Relaxed structures from a DFT study of a free-standing (110) film of 6 cation layers cut from tetragonal (P42/nmc) Hf0.5Zr0.5O2; indexed on a 3.6 × 3.6 × 5.2 Å cell, Hf and Zr in alternate planes, with 1 HCl taken up on each face per 26 Å² cell

They can include metastable forms, forms that only their symmetry keeps from distorting, and reference structures, such as a clean host or a free molecule. Many lattices were held, and may come from another functional. Learned potentials proposed many of the starting structures, and made any amorphous part.

A film (2 Cl, 2 H, 6 Hf, 24 O and 6 Zr atoms), relaxed in r2SCAN+rVV10:
40
Lattice="5.0625 0 0 0 5.1806 0 0 0 30.4" pbc="T T F"
H 2.989 1.842 7.018
Cl 0.842 0.72 7.111
O 3.282 1.52 7.872
O 3.955 3.904 7.888
Zr 2.633 4.934 8.814
Hf 4.781 2.387 8.979
O 1.156 3.77 9.81
O 1.181 1.21 10.092
O 3.757 0.89 10.151
O 3.719 3.483 10.379
Zr 0.065 4.944 11.333
Hf 2.371 2.281 11.351
O 1.316 3.529 12.538
O 1.212 0.93 12.652
O 3.717 1.586 12.686
O 3.978 4.218 12.846
Hf 5.031 2.578 13.915
Zr 2.562 5.165 13.958
O 3.794 1.066 15.197
O 1.263 1.554 15.2
O 3.795 3.594 15.199
O 1.264 4.104 15.2
Zr 5.025 5.167 16.439
Hf 2.556 2.58 16.482
O 3.606 4.223 17.551
O 1.314 0.928 17.748
O 3.875 1.59 17.705
O 1.207 3.527 17.86
Hf 0.154 2.277 19.048
Zr 2.456 4.938 19.066
O 3.864 3.477 20.017
O 3.829 0.886 20.245
O 1.341 1.203 20.308
O 1.364 3.762 20.587
Hf 2.804 2.382 21.419
Zr 4.952 4.93 21.583
O 4.3 1.513 22.527
O 3.629 3.899 22.508
Cl 1.678 0.716 23.289
H 4.592 1.833 23.382

A film (2 Cl, 2 H, 6 Hf, 24 O and 6 Zr atoms), relaxed in r2SCAN+rVV10:
40
Lattice="5.0625 0 0 0 5.1806 0 0 0 31.1" pbc="T T F"
Cl 3.61 0.73 7.012
H 0.284 1.508 7.484
O 0.859 1.937 8.16
O 1.321 4.51 8.218
Zr 2.281 0.757 9.095
Hf 0.23 3.451 9.421
O 3.757 2.115 10.139
O 3.791 4.689 10.126
O 1.314 2.18 10.655
O 1.225 4.753 10.766
Zr 4.836 0.888 11.567
Hf 2.729 3.454 11.577
O 3.27 0.075 12.576
O 4.315 2.69 12.589
O 0.727 0.762 13.399
O 1.78 3.329 13.382
Hf 0.2 2.556 14.406
Zr 2.328 5.153 14.394
O 3.757 1.268 15.295
O 3.838 3.839 15.289
O 1.307 1.347 15.815
O 1.226 3.917 15.809
Zr 4.86 0.033 16.71
Hf 2.731 2.629 16.698
O 4.312 1.857 17.721
O 3.258 4.423 17.706
O 1.784 2.495 18.515
O 0.739 5.109 18.528
Hf 0.198 1.731 19.527
Zr 2.305 4.297 19.537
O 3.757 0.432 20.339
O 3.846 3.005 20.448
O 1.261 0.496 20.977
O 1.226 3.069 20.967
Hf 2.762 1.733 21.683
Zr 4.813 4.43 22.008
O 3.85 0.672 22.888
O 3.395 3.246 22.945
H 2.819 3.677 23.619
Cl 1.085 4.467 24.088
